Relaxed surfaces of Pt4Cu3Sb (I4/mmm)

Miller indices refer to the conventional cell with roughly a = 4.0 Å, c = 14.4 Å. A slab's termination, or an adsorbate's site, needn't be the most stable one. Unless it was free, the lattice is the bulk crystal's, which may come from another functional.

A (114) slab (12 Cu, 16 Pt and 4 Sb atoms), relaxed in r2SCAN:
32
Lattice="5.6843 0 0 2.8422 9.1569 0 0 0 21.0476" pbc="T T F"
Sb 2.842 4.22 6.912
Cu 5.685 4.223 7.08
Cu 2.844 8.704 7.102
Cu 5.684 8.726 7.115
Pt 1.423 1.843 7.294
Pt 4.259 1.842 7.296
Pt 4.29 6.509 7.399
Pt 7.08 6.51 7.399
Pt 1.438 4.392 9.329
Pt 4.245 4.391 9.329
Pt 4.262 8.883 9.31
Pt 7.11 8.882 9.31
Cu 2.841 2.119 9.512
Sb 5.684 2.121 9.49
Cu 5.685 6.634 9.552
Cu 2.843 6.674 9.563
Cu 5.686 0.316 11.536
Cu 2.841 4.918 11.485
Cu 5.684 4.958 11.495
Sb 2.842 0.314 11.558
Pt 1.422 2.709 11.738
Pt 4.259 2.709 11.738
Pt 4.246 7.2 11.719
Pt 7.124 7.201 11.718
Pt 4.288 5.082 13.648
Pt 7.079 5.083 13.649
Pt 1.419 0.592 13.753
Pt 4.268 0.593 13.751
Cu 2.84 2.888 13.946
Cu 5.685 2.866 13.933
Cu 5.684 7.368 13.968
Sb 2.842 7.372 14.135

A (114) slab with H2O added as an adsorbate (24 Cu, 2 H, 1 O, 32 Pt and 8 Sb atoms), relaxed in r2SCAN with the first 32 atoms held:
67
Lattice="2.8422 9.1569 0 -11.3686 0 0 0 0 21.0476" pbc="T T F"
Sb -8.526 4.22 5.662
Sb -2.842 4.22 5.662
Cu -5.684 4.223 5.83
Cu 0 4.223 5.83
Cu -8.525 8.704 5.852
Cu -5.685 8.726 5.865
Cu -2.84 8.704 5.852
Cu -0.001 8.726 5.865
Pt -9.945 1.843 6.044
Pt -7.11 1.842 6.046
Pt -4.261 1.843 6.044
Pt -1.426 1.842 6.046
Pt -7.079 6.509 6.149
Pt -4.288 6.51 6.149
Pt -1.395 6.509 6.149
Pt 1.396 6.51 6.149
Pt -9.93 4.392 8.079
Pt -7.124 4.391 8.079
Pt -4.246 4.392 8.079
Pt -1.439 4.391 8.079
Pt -7.107 8.883 8.06
Pt -4.259 8.882 8.06
Pt -1.422 8.883 8.06
Pt 1.425 8.882 8.06
Sb -5.685 2.121 8.24
Sb 0 2.121 8.24
Cu -8.528 2.119 8.262
Cu -2.844 2.119 8.262
Cu -5.684 6.634 8.302
Cu 0 6.634 8.302
Cu -8.526 6.674 8.313
Cu -2.841 6.674 8.313
Cu -8.524 4.906 10.23
Cu -2.846 4.903 10.231
Cu -5.684 4.956 10.243
Cu 0 4.952 10.242
Sb -8.527 0.314 10.297
Cu -5.683 0.311 10.279
Sb -2.84 0.309 10.3
Cu -0.006 0.309 10.282
Pt -9.94 2.699 10.485
Pt -7.09 2.702 10.533
Pt -4.273 2.696 10.537
Pt -1.423 2.697 10.479
Pt -7.122 7.202 10.468
Pt -4.246 7.195 10.463
Pt -1.441 7.191 10.468
Pt 1.439 7.193 10.471
Pt -7.092 5.072 12.391
Pt -4.284 5.061 12.394
Pt -1.393 5.058 12.399
Pt 1.389 5.053 12.394
Pt -7.111 0.529 12.491
Pt -4.265 0.542 12.497
Pt -9.961 0.564 12.493
Pt -1.419 0.567 12.506
Cu -0.004 2.837 12.681
Cu -8.548 2.858 12.701
Cu -2.802 2.862 12.692
Cu -5.689 7.336 12.711
Cu 0.004 7.34 12.715
Cu -5.725 2.816 12.78
Sb -8.531 7.342 12.888
Sb -2.842 7.33 12.889
O -5.492 2.912 14.926
H -5.123 3.803 15.011
H -4.756 2.312 15.106

A (114) slab with NH3 added as an adsorbate (24 Cu, 3 H, 1 N, 32 Pt and 8 Sb atoms), relaxed in r2SCAN with the first 32 atoms held:
68
Lattice="2.8422 9.1569 0 -11.3686 0 0 0 0 21.0476" pbc="T T F"
Sb -8.526 4.22 5.662
Sb -2.842 4.22 5.662
Cu -5.684 4.223 5.83
Cu 0 4.223 5.83
Cu -8.525 8.704 5.852
Cu -5.685 8.726 5.865
Cu -2.84 8.704 5.852
Cu -0.001 8.726 5.865
Pt -9.945 1.843 6.044
Pt -7.11 1.842 6.046
Pt -4.261 1.843 6.044
Pt -1.426 1.842 6.046
Pt -7.079 6.509 6.149
Pt -4.288 6.51 6.149
Pt -1.395 6.509 6.149
Pt 1.396 6.51 6.149
Pt -9.93 4.392 8.079
Pt -7.124 4.391 8.079
Pt -4.246 4.392 8.079
Pt -1.439 4.391 8.079
Pt -7.107 8.883 8.06
Pt -4.259 8.882 8.06
Pt -1.422 8.883 8.06
Pt 1.425 8.882 8.06
Sb -5.685 2.121 8.24
Sb 0 2.121 8.24
Cu -8.528 2.119 8.262
Cu -2.844 2.119 8.262
Cu -5.684 6.634 8.302
Cu 0 6.634 8.302
Cu -8.526 6.674 8.313
Cu -2.841 6.674 8.313
Cu -8.524 4.905 10.229
Cu -2.847 4.9 10.231
Cu -5.685 4.957 10.24
Cu 0 4.952 10.241
Sb -8.527 0.317 10.298
Cu -5.684 0.313 10.278
Sb -2.839 0.312 10.3
Cu -0.004 0.309 10.283
Pt -9.94 2.699 10.478
Pt -1.425 2.698 10.477
Pt -7.122 7.203 10.466
Pt -4.246 7.195 10.462
Pt -1.441 7.191 10.466
Pt 1.439 7.195 10.47
Pt -7.084 2.702 10.552
Pt -4.281 2.698 10.555
Pt -7.097 5.077 12.388
Pt -4.281 5.074 12.388
Pt -1.389 5.063 12.4
Pt 1.388 5.058 12.397
Pt -7.111 0.53 12.493
Pt -4.261 0.536 12.492
Pt -9.961 0.569 12.499
Pt -1.415 0.571 12.506
Cu -0.002 2.841 12.679
Cu -8.567 2.863 12.693
Cu -2.795 2.869 12.693
Cu -5.69 7.344 12.709
Cu 0.006 7.343 12.715
Cu -5.693 2.819 12.829
Sb -8.531 7.345 12.888
Sb -2.838 7.335 12.886
N -5.678 2.887 14.877
H -5.657 3.856 15.176
H -6.505 2.448 15.265
H -4.862 2.417 15.254
